Relaxed structures: F-43m CdTe(111)A on P41212 TeO2(100)

4 cells of CdTe(111)A on 2 of TeO2(100), with [1-10] along [011]; the film is strained by +3.5% and −4.9% in the plane and +0.8% along its normal. The learned potential PET-MAD placed the film on the substrate, for up to three pairs of terminations. DFT then relaxed up to 6 Å on each side of the interface, with the rest of the substrate held and the rest of the film rigid, and the same atoms of each slab alone.

The interface (24 Cd, 64 O and 56 Te atoms), relaxed in r2SCAN+rVV10:
144
Lattice="4.7759 7.6001 0 -4.7759 7.6001 0 0 0 56" pbc="T T F"
Te -0.1 7.51 7.564
Te 4.676 7.51 7.564
O -1.594 6.397 7.739
O 3.181 6.397 7.739
O -0.716 1.507 8.301
O -0.716 9.107 8.301
O 1.652 4.142 8.535
O 1.652 11.742 8.535
O -3.892 6.99 9.123
O 0.884 6.99 9.123
Te -2.534 5.552 9.52
Te 2.242 5.553 9.52
Te -2.299 9.628 9.773
Te 2.477 9.628 9.773
O -1.153 3.411 10.357
O -1.153 11.011 10.357
O -1.657 8.184 10.862
O 3.119 8.184 10.862
O 0.723 5.252 10.955
O 0.723 12.852 10.955
O 1.242 2.409 11.418
O 1.242 10.009 11.418
Te 0.116 3.823 12.023
Te 0.116 11.423 12.023
Te -0.133 7.614 12.184
Te 4.643 7.615 12.184
O -1.259 6.19 12.733
O 3.517 6.19 12.733
O 1.731 4.289 13.283
O 1.731 11.889 13.283
O -0.657 1.411 13.361
O -0.657 9.011 13.361
O -3.62 7.111 13.859
O 1.155 7.111 13.859
Te -2.497 5.7 14.407
Te 2.279 5.7 14.407
Te -2.279 9.5 14.625
Te 2.497 9.5 14.625
O -1.155 3.311 15.172
O -1.155 10.911 15.172
O 0.657 5.211 15.671
O -1.731 8.089 15.748
O 3.044 8.089 15.748
O 0.656 12.811 15.671
O 1.233 2.389 16.247
O 1.233 9.989 16.247
Te 0.109 3.8 16.795
Te 0.109 11.4 16.795
Te -0.109 7.6 17.013
Te 4.667 7.6 17.013
O -1.233 6.189 17.56
O 3.543 6.189 17.56
O -0.657 1.411 18.136
O 1.731 4.289 18.059
O -0.657 9.011 18.136
O 1.731 11.889 18.059
O -3.62 7.111 18.635
O 1.155 7.111 18.635
Te -2.497 5.7 19.183
Te 2.279 5.7 19.183
Te -2.279 9.5 19.401
Te 2.497 9.5 19.401
O -1.155 3.311 19.948
O -1.155 10.911 19.948
O 0.657 5.211 20.447
O 0.656 12.811 20.447
O -1.731 8.089 20.524
O 3.044 8.089 20.524
O 1.257 2.398 21.064
O 1.238 9.988 21.067
Te 0.13 3.817 21.606
Te 0.121 11.418 21.601
Te -0.104 7.621 21.769
Te 4.68 7.603 21.768
O -1.104 6.126 22.362
O 3.67 6.148 22.395
O 1.716 4.377 22.872
O 1.748 11.96 22.86
O -0.678 1.349 22.96
O -0.769 8.912 22.963
O -3.425 7.269 23.295
O 1.327 7.285 23.283
Te -2.458 5.798 23.946
Te 2.241 5.81 24
Te -2.277 9.487 24.274
Te 2.59 9.479 24.267
O -0.835 10.819 24.534
O -0.818 3.195 24.733
O 0.633 13.046 25.147
O 0.575 5.51 25.151
O 2.95 8.128 25.472
O -1.851 8.21 25.532
O 1.7 3.023 25.949
O 1.56 10.404 25.957
Te 0.066 11.526 26.086
Te 0.134 4.018 26.275
Cd -2.674 8.169 27.641
Cd 2.227 8.351 27.608
Te -2.572 5.439 28.503
Te 1.891 5.626 28.534
Te -0.192 1.833 28.632
Te -0.272 9.337 28.761
Cd -0.388 12.22 29.156
Cd -2.65 5.391 31.329
Cd -0.29 1.514 31.405
Cd 1.925 5.414 31.374
Cd -0.291 9.224 31.564
Te -0.345 14.064 32.34
Te -0.371 6.586 32.438
Te -2.727 10.385 32.399
Te 2.135 10.374 32.4
Cd -0.323 6.436 35.213
Cd -2.711 10.236 35.213
Cd 2.065 10.236 35.213
Cd -0.323 14.036 35.213
Te -0.324 3.811 36.186
Te -2.712 7.611 36.186
Te 2.064 7.611 36.186
Te -0.324 11.411 36.186
Cd -0.323 3.903 39.01
Cd -2.711 7.703 39.01
Cd 2.065 7.703 39.01
Cd -0.323 11.503 39.01
Te -0.324 1.278 39.983
Te -2.712 5.078 39.983
Te 2.064 5.078 39.983
Te -0.324 8.878 39.983
Cd -0.323 1.369 42.807
Cd -2.711 5.17 42.807
Cd 2.065 5.17 42.807
Cd -0.323 8.97 42.807
Te -0.324 6.345 43.78
Te -2.712 10.145 43.78
Te 2.064 10.145 43.78
Te -0.324 13.945 43.78
Cd -0.454 6.306 46.608
Cd -2.722 9.787 46.573
Cd 2.052 10.314 46.586
Cd -0.199 13.901 46.609
Te 2.062 7.577 47.512
Te -0.432 11.199 47.746
Te -0.241 3.597 47.76
Te -2.716 7.346 47.855
Cd 2.05 5.009 48.44

The strained slab of F-43m CdTe(111)A alone (24 Cd and 24 Te atoms), relaxed in r2SCAN+rVV10:
48
Lattice="4.7759 7.6001 0 -4.7759 7.6001 0 0 0 33.6" pbc="T T F"
Te -0.318 2.129 6.926
Te -2.49 5.365 6.863
Te 1.846 5.363 6.861
Cd -2.911 8.068 6.87
Cd 2.283 8.061 6.868
Te -0.314 9.311 6.92
Cd -0.323 12.163 6.865
Cd -0.318 1.628 9.724
Cd -2.686 5.393 9.69
Cd 2.049 5.393 9.689
Cd -0.317 9.199 9.758
Te -0.32 6.562 10.709
Te -2.701 10.369 10.711
Te 2.063 10.37 10.712
Te -0.32 14.167 10.667
Cd -0.33 6.45 13.512
Cd -2.718 10.25 13.512
Cd 2.058 10.25 13.512
Cd -0.33 14.05 13.512
Te -0.33 3.825 14.485
Te -2.718 7.625 14.485
Te 2.058 7.625 14.485
Te -0.33 11.425 14.485
Cd -0.33 3.917 17.309
Cd -2.718 7.717 17.309
Cd 2.058 7.717 17.309
Cd -0.33 11.517 17.309
Te -0.33 1.292 18.282
Te -2.718 5.092 18.282
Te 2.057 5.092 18.282
Te -0.33 8.892 18.282
Cd -0.33 1.383 21.106
Cd -2.718 5.183 21.106
Cd 2.058 5.183 21.106
Cd -0.33 8.983 21.106
Te -0.33 6.358 22.079
Te -2.718 10.158 22.079
Te 2.057 10.158 22.079
Te -0.33 13.958 22.079
Cd -0.46 6.319 24.907
Cd -2.729 9.801 24.872
Cd 2.045 10.328 24.885
Cd -0.206 13.915 24.908
Te 2.055 7.591 25.811
Te -0.439 11.213 26.045
Te -0.247 3.61 26.059
Te -2.723 7.359 26.154
Cd 2.043 5.022 26.739

The interface (24 Cd, 64 O and 56 Te atoms), relaxed in r2SCAN+rVV10:
144
Lattice="4.7759 7.6001 0 -4.7759 7.6001 0 0 0 56" pbc="T T F"
Te -0.1 7.51 6.829
Te 4.676 7.51 6.829
O -1.594 6.397 7.004
O 3.181 6.397 7.004
O -0.716 1.507 7.567
O -0.716 9.107 7.567
O 1.652 4.142 7.8
O 1.652 11.742 7.8
O -3.892 6.99 8.388
O 0.884 6.99 8.388
Te -2.534 5.552 8.786
Te 2.242 5.553 8.786
Te -2.299 9.628 9.038
Te 2.477 9.628 9.038
O -1.153 3.411 9.622
O -1.153 11.011 9.622
O -1.657 8.184 10.128
O 3.119 8.184 10.128
O 0.723 5.252 10.221
O 0.723 12.852 10.221
O 1.242 2.409 10.684
O 1.242 10.009 10.684
Te 0.116 3.823 11.288
Te 0.116 11.423 11.288
Te -0.133 7.614 11.449
Te 4.643 7.615 11.449
O -1.259 6.19 11.998
O 3.517 6.19 11.998
O 1.731 4.289 12.549
O 1.731 11.889 12.549
O -0.657 1.411 12.626
O -0.657 9.011 12.626
O -3.62 7.111 13.125
O 1.155 7.111 13.125
Te -2.497 5.7 13.672
Te 2.279 5.7 13.672
Te -2.279 9.5 13.891
Te 2.497 9.5 13.891
O -1.155 3.311 14.438
O -1.155 10.911 14.438
O 0.657 5.211 14.937
O 0.656 12.811 14.937
O -1.731 8.089 15.014
O 3.044 8.089 15.014
O 1.233 2.389 15.513
O 1.233 9.989 15.513
Te 0.109 3.8 16.06
Te 0.109 11.4 16.06
Te -0.109 7.6 16.279
Te 4.667 7.6 16.279
O -1.233 6.189 16.826
O 3.543 6.189 16.826
O 1.731 4.289 17.325
O 1.731 11.889 17.325
O -0.657 1.411 17.402
O -0.657 9.011 17.402
O -3.62 7.111 17.901
O 1.155 7.111 17.901
Te -2.497 5.7 18.448
Te 2.279 5.7 18.448
Te -2.279 9.5 18.666
Te 2.497 9.5 18.666
O -1.155 3.311 19.214
O -1.155 10.911 19.214
O 0.657 5.211 19.713
O 0.656 12.811 19.713
O -1.731 8.089 19.79
O 3.044 8.089 19.79
O 1.241 2.394 20.341
O 1.251 9.984 20.318
Te 0.11 3.813 20.863
Te 0.141 11.411 20.878
Te -0.108 7.645 21.05
Te 4.655 7.625 21.033
O 3.537 6.203 21.616
O -1.215 6.23 21.657
O -0.741 1.419 22.146
O -0.691 9.085 22.101
O 1.702 11.965 22.14
O 1.654 4.379 22.213
O -3.601 7.207 22.639
O 1.17 7.204 22.732
Te 2.323 5.81 23.249
Te -2.486 5.814 23.251
Te -2.247 9.338 23.505
Te 2.568 9.383 23.59
O -0.881 3.243 23.973
O -0.941 10.767 23.971
O -1.612 7.905 24.418
O 0.53 12.942 24.509
O 3.165 8.074 24.676
O 0.936 5.169 24.894
O -3.21 9.997 25.306
O 1.544 10.319 25.362
Te 0.158 3.618 25.538
Te 0.058 11.424 25.459
Te -1.965 6.085 26.875
Cd 0.215 7.28 28.438
Cd -4.095 7.378 28.438
Cd -2.046 3.785 28.584
Te 2.821 8.58 29.178
Cd -1.962 11.287 29.735
Te 0.372 4.816 29.844
Te -1.914 8.59 29.843
Te 0.431 12.514 29.872
Cd 2.86 8.512 32.225
Cd 0.477 4.746 32.633
Cd -1.915 8.555 32.637
Cd 0.476 12.346 32.654
Te 0.474 2.112 33.503
Te -1.914 5.912 33.503
Te 2.862 5.912 33.503
Te 0.474 9.712 33.503
Cd 0.474 2.204 36.327
Cd -1.914 6.004 36.327
Cd 2.862 6.004 36.327
Cd 0.474 9.804 36.327
Te -1.914 3.379 37.3
Te -4.302 7.179 37.3
Te 0.474 7.179 37.3
Te -1.914 10.979 37.3
Cd -1.914 3.47 40.124
Cd -4.302 7.27 40.124
Cd 0.474 7.27 40.124
Cd -1.914 11.07 40.124
Te 0.474 4.646 41.097
Te -1.914 8.446 41.097
Te 2.862 8.446 41.097
Te 0.474 12.246 41.097
Cd 0.474 4.737 43.921
Cd -1.914 8.537 43.921
Cd 2.862 8.537 43.921
Cd 0.474 12.337 43.921
Te 2.861 5.89 44.829
Te 0.463 2.097 44.909
Te -1.916 5.881 44.889
Te 0.481 9.697 44.908
Cd 1.002 1.7 47.637
Cd 2.857 5.785 47.646
Cd -0.062 9.296 47.634
Cd -1.923 6.264 47.683
Te 0.505 6.896 48.859
Te -1.917 10.857 48.923
Te 0.43 14.504 48.854

The strained slab of F-43m CdTe(111)A alone (24 Cd and 24 Te atoms), relaxed in r2SCAN+rVV10:
48
Lattice="4.7759 7.6001 0 -4.7759 7.6001 0 0 0 35.84" pbc="T T F"
Te -1.733 6.109 6.823
Cd -1.733 3.789 8.535
Cd -3.813 7.279 8.57
Cd 0.348 7.277 8.571
Te 3.042 8.557 9.235
Cd -1.732 11.336 9.737
Te 0.584 4.816 9.937
Te 0.727 12.42 9.938
Te -1.732 8.633 9.955
Cd 3.038 8.487 12.281
Cd 0.651 4.712 12.725
Cd -1.738 8.527 12.739
Cd 0.65 12.312 12.725
Te 0.65 2.081 13.579
Te -1.738 5.881 13.579
Te 3.038 5.881 13.579
Te 0.65 9.681 13.579
Cd 0.651 2.172 16.403
Cd -1.737 5.972 16.403
Cd 3.038 5.972 16.403
Cd 0.651 9.772 16.403
Te -1.738 3.347 17.376
Te -4.126 7.147 17.376
Te 0.65 7.147 17.376
Te -1.738 10.947 17.376
Cd -1.737 3.439 20.2
Cd -4.125 7.239 20.2
Cd 0.651 7.239 20.2
Cd -1.737 11.039 20.2
Te 0.65 4.614 21.173
Te -1.738 8.414 21.173
Te 3.038 8.414 21.173
Te 0.65 12.214 21.173
Cd 0.651 4.706 23.997
Cd -1.737 8.506 23.997
Cd 3.038 8.506 23.997
Cd 0.651 12.306 23.997
Te 3.037 5.859 24.905
Te 0.639 2.065 24.985
Te -1.739 5.85 24.965
Te 0.657 9.666 24.984
Cd 3.033 5.753 27.722
Cd -3.597 9.268 27.713
Cd 0.114 9.264 27.71
Cd -1.746 6.232 27.759
Te -4.17 6.873 28.93
Te 0.681 6.865 28.935
Te -1.74 10.826 28.999
